Relaxed structures: R-3 CrBr3(0001) on P63/mmc MoS2(0001)

1 cell of CrBr3(0001) on 4 of MoS2(0001), with [11-20] along [11-20]; the film is strained by +0.4% and +0.4% in the plane and −0.4% along its normal. The learned potential PET-MAD placed the film on the substrate, for up to three pairs of terminations. DFT then relaxed up to 6 Å on each side of the interface, with the rest of the substrate held and the rest of the film rigid, and the same atoms of each slab alone.

The interface (18 Br, 6 Cr, 16 Mo and 32 S atoms), relaxed in r2SCAN+rVV10:
72
Lattice="6.3495 0 0 -3.1748 5.4989 0 0 0 53.76" pbc="T T F"
S 1.586 0.918 6.843
S 4.761 0.918 6.843
S -0.001 3.667 6.843
S 3.174 3.667 6.843
Mo -0.002 1.833 8.398
Mo 3.173 1.833 8.398
Mo -1.59 4.583 8.398
Mo 1.585 4.583 8.398
S 1.585 0.918 9.954
S 4.76 0.918 9.954
S -0.002 3.668 9.954
S 3.173 3.668 9.954
S 0 1.833 13.003
S 3.175 1.833 13.003
S -1.587 4.582 13.003
S 1.587 4.582 13.003
Mo 1.587 0.916 14.559
Mo 4.762 0.916 14.559
Mo 0 3.666 14.559
Mo 3.175 3.666 14.559
S 0 1.833 16.115
S 3.175 1.833 16.115
S -1.587 4.582 16.115
S 1.587 4.582 16.115
S 1.587 0.916 19.205
S 4.762 0.916 19.205
S 0 3.666 19.205
S 3.175 3.666 19.205
Mo 0 1.833 20.76
Mo 3.175 1.833 20.76
Mo -1.587 4.582 20.76
Mo 1.587 4.582 20.76
S 1.587 0.916 22.316
S 4.762 0.916 22.316
S 0 3.666 22.316
S 3.175 3.666 22.316
S -0.006 1.836 25.364
S 3.169 1.831 25.364
S -1.593 4.583 25.364
S 1.586 4.583 25.365
Mo 1.58 0.916 26.919
Mo 4.758 0.917 26.92
Mo -0.004 3.67 26.919
Mo 3.172 3.664 26.92
S -0.007 1.841 28.471
S 3.166 1.827 28.472
S -1.593 4.583 28.478
S 1.589 4.582 28.474
Br 0.301 0.84 31.869
Br 3.665 2.786 31.87
Br 0.3 4.727 31.866
Cr 4.596 0.95 33.301
Cr -1.753 4.617 33.301
Br 2.537 0.847 34.729
Br -0.812 2.787 34.728
Br 2.541 4.717 34.73
Br 0.309 1.054 37.97
Br 3.475 2.686 37.97
Br 0.479 4.612 37.97
Cr 4.596 0.951 39.394
Cr 1.421 2.784 39.402
Br 2.542 1.049 40.826
Br -0.642 2.681 40.826
Br 2.363 4.622 40.826
Br 0.479 0.946 44.065
Br 3.484 2.887 44.065
Br 0.3 4.519 44.065
Cr 1.421 2.784 45.489
Cr -1.754 4.617 45.497
Br 2.363 0.956 46.921
Br -0.633 2.882 46.921
Br 2.533 4.514 46.921

The strained slab of R-3 CrBr3(0001) alone (18 Br and 6 Cr atoms), relaxed in r2SCAN+rVV10:
24
Lattice="6.3495 0 0 -3.1748 5.4989 0 0 0 28.8" pbc="T T F"
Br 0.301 0.853 6.877
Br 3.654 2.779 6.877
Br 0.309 4.72 6.877
Cr 4.596 0.951 8.309
Cr -1.754 4.617 8.301
Br 2.533 0.848 9.733
Br -0.811 2.789 9.733
Br 2.542 4.715 9.733
Br 0.309 1.054 12.972
Br 3.475 2.686 12.972
Br 0.479 4.612 12.972
Cr 4.596 0.951 14.396
Cr 1.421 2.784 14.404
Br 2.542 1.049 15.828
Br -0.642 2.681 15.828
Br 2.363 4.622 15.828
Br 0.479 0.946 19.067
Br 3.484 2.887 19.067
Br 0.301 4.519 19.067
Cr 1.421 2.784 20.491
Cr -1.754 4.617 20.499
Br 2.363 0.956 21.923
Br -0.633 2.882 21.923
Br 2.533 4.514 21.923
